Relaxed structures from a DFT study of CH2OH adsorbed on Al-terminated Al3Ta(110)

They can include metastable forms and reference structures, such as a clean host or a free molecule. Learned potentials proposed many of the starting structures, and made any amorphous part.

A slab (Al66CH3OTa18), relaxed in rev-vdW-DF2 with the first 48 atoms held:
89
Lattice="10.8783 0 0 -2.7196 12.8247 0 0 0 25" pbc="T T F"
Al 1.36 2.138 6
Al 4.079 2.138 6
Al 6.799 2.138 6
Al 9.518 2.138 6
Al -1.36 6.412 6
Al 1.36 6.412 6
Al 4.079 6.412 6
Al 6.799 6.412 6
Al -1.36 10.687 6
Al 1.36 10.687 6
Al 4.079 10.687 6
Al 6.799 10.687 6
Al 0 0 7.36
Ta 2.72 0 7.36
Al 5.439 0 7.36
Ta 8.159 0 7.36
Ta 0 4.275 7.36
Al 2.72 4.275 7.36
Ta 5.439 4.275 7.36
Al 8.159 4.275 7.36
Al 0 8.55 7.36
Ta 2.72 8.55 7.36
Al 5.439 8.55 7.36
Ta 8.159 8.55 7.36
Al 1.36 2.138 8.72
Al 4.079 2.138 8.72
Al 6.799 2.138 8.72
Al 9.518 2.138 8.72
Al -1.36 6.412 8.72
Al 1.36 6.412 8.72
Al 4.079 6.412 8.72
Al 6.799 6.412 8.72
Al -1.36 10.687 8.72
Al 1.36 10.687 8.72
Al 4.079 10.687 8.72
Al 6.799 10.687 8.72
Ta 0 0 10.079
Al 2.72 0 10.079
Ta 5.439 0 10.079
Al 8.159 0 10.079
Al 0 4.275 10.079
Ta 2.72 4.275 10.079
Al 5.439 4.275 10.079
Ta 8.159 4.275 10.079
Ta 0 8.55 10.079
Al 2.72 8.55 10.079
Ta 5.439 8.55 10.079
Al 8.159 8.55 10.079
Al 1.362 2.144 11.414
Al 4.078 2.135 11.412
Al 6.798 2.134 11.41
Al 9.516 2.142 11.415
Al -1.358 6.411 11.415
Al 4.077 6.417 11.406
Al 6.801 6.413 11.407
Al -1.357 10.683 11.415
Al 1.361 10.684 11.412
Al 4.082 10.69 11.412
Al 6.799 10.691 11.41
Al 1.358 6.414 11.455
Ta 8.158 0.002 12.789
Ta -0.01 4.292 12.763
Ta 5.434 4.268 12.782
Ta 8.157 8.541 12.788
Ta 2.736 8.551 12.771
Ta 0.001 12.818 12.797
Al 0 0.004 13.009
Al 2.707 4.305 13.025
Al 8.156 4.282 13.002
Al 0.01 8.494 12.976
Al 5.443 8.555 12.989
Al 2.72 12.82 13.001
Al 4.07 2.139 14.045
Al 6.802 2.139 14.047
Al 1.345 2.156 14.05
Al 9.528 2.158 14.05
Al 4.093 6.431 14.037
Al 6.78 6.421 14.037
Al -1.36 10.674 14.05
Al 1.364 10.67 14.047
Al 4.083 10.68 14.045
Al 6.803 10.683 14.047
Al 9.491 6.381 14.13
Al 1.397 6.414 14.239
O -0.861 6.522 15.996
C 0.636 6.699 16.122
H 0.807 7.731 16.467
H -1.348 7.131 16.583
H 0.963 5.993 16.899

A slab (Al66CH3OTa18), relaxed in rev-vdW-DF2 with the first 48 atoms held:
89
Lattice="10.8783 0 0 -2.7196 12.8247 0 0 0 25" pbc="T T F"
Al 1.36 2.138 6
Al 4.079 2.138 6
Al 6.799 2.138 6
Al 9.518 2.138 6
Al -1.36 6.412 6
Al 1.36 6.412 6
Al 4.079 6.412 6
Al 6.799 6.412 6
Al -1.36 10.687 6
Al 1.36 10.687 6
Al 4.079 10.687 6
Al 6.799 10.687 6
Al 0 0 7.36
Ta 2.72 0 7.36
Al 5.439 0 7.36
Ta 8.159 0 7.36
Ta 0 4.275 7.36
Al 2.72 4.275 7.36
Ta 5.439 4.275 7.36
Al 8.159 4.275 7.36
Al 0 8.55 7.36
Ta 2.72 8.55 7.36
Al 5.439 8.55 7.36
Ta 8.159 8.55 7.36
Al 1.36 2.138 8.72
Al 4.079 2.138 8.72
Al 6.799 2.138 8.72
Al 9.518 2.138 8.72
Al -1.36 6.412 8.72
Al 1.36 6.412 8.72
Al 4.079 6.412 8.72
Al 6.799 6.412 8.72
Al -1.36 10.687 8.72
Al 1.36 10.687 8.72
Al 4.079 10.687 8.72
Al 6.799 10.687 8.72
Ta 0 0 10.079
Al 2.72 0 10.079
Ta 5.439 0 10.079
Al 8.159 0 10.079
Al 0 4.275 10.079
Ta 2.72 4.275 10.079
Al 5.439 4.275 10.079
Ta 8.159 4.275 10.079
Ta 0 8.55 10.079
Al 2.72 8.55 10.079
Ta 5.439 8.55 10.079
Al 8.159 8.55 10.079
Al 1.358 2.142 11.405
Al 4.082 2.138 11.406
Al 6.801 2.133 11.414
Al -1.358 6.41 11.412
Al 1.363 6.416 11.412
Al 4.081 6.416 11.411
Al 6.803 6.409 11.416
Al -1.362 10.685 11.412
Al 1.359 10.683 11.41
Al 4.076 10.692 11.414
Al 6.801 10.694 11.412
Al 9.517 2.139 11.455
Ta 8.15 0.011 12.76
Ta 0.018 4.278 12.771
Ta 5.442 4.266 12.789
Ta 8.162 8.543 12.797
Ta 2.72 8.551 12.789
Ta -0.005 12.819 12.783
Al 5.437 0.012 13.001
Al 10.865 0.033 13.024
Al 8.171 4.221 12.988
Al 2.727 4.282 12.989
Al 0.001 8.546 13.002
Al 5.44 8.553 13.009
Al 4.061 2.149 14.035
Al 1.376 2.16 14.034
Al -1.354 6.394 14.047
Al 1.366 6.406 14.045
Al 4.087 6.406 14.049
Al -1.367 10.69 14.045
Al 1.364 10.69 14.047
Al 4.087 10.706 14.048
Al 6.787 10.704 14.046
Al 6.766 2.119 14.128
Al 6.8 6.399 14.051
Al 9.559 2.153 14.232
O 7.292 1.919 16.035
C 8.755 2.339 16.106
H 7.278 0.946 16.159
H 8.704 3.38 16.457
H 9.211 1.731 16.902
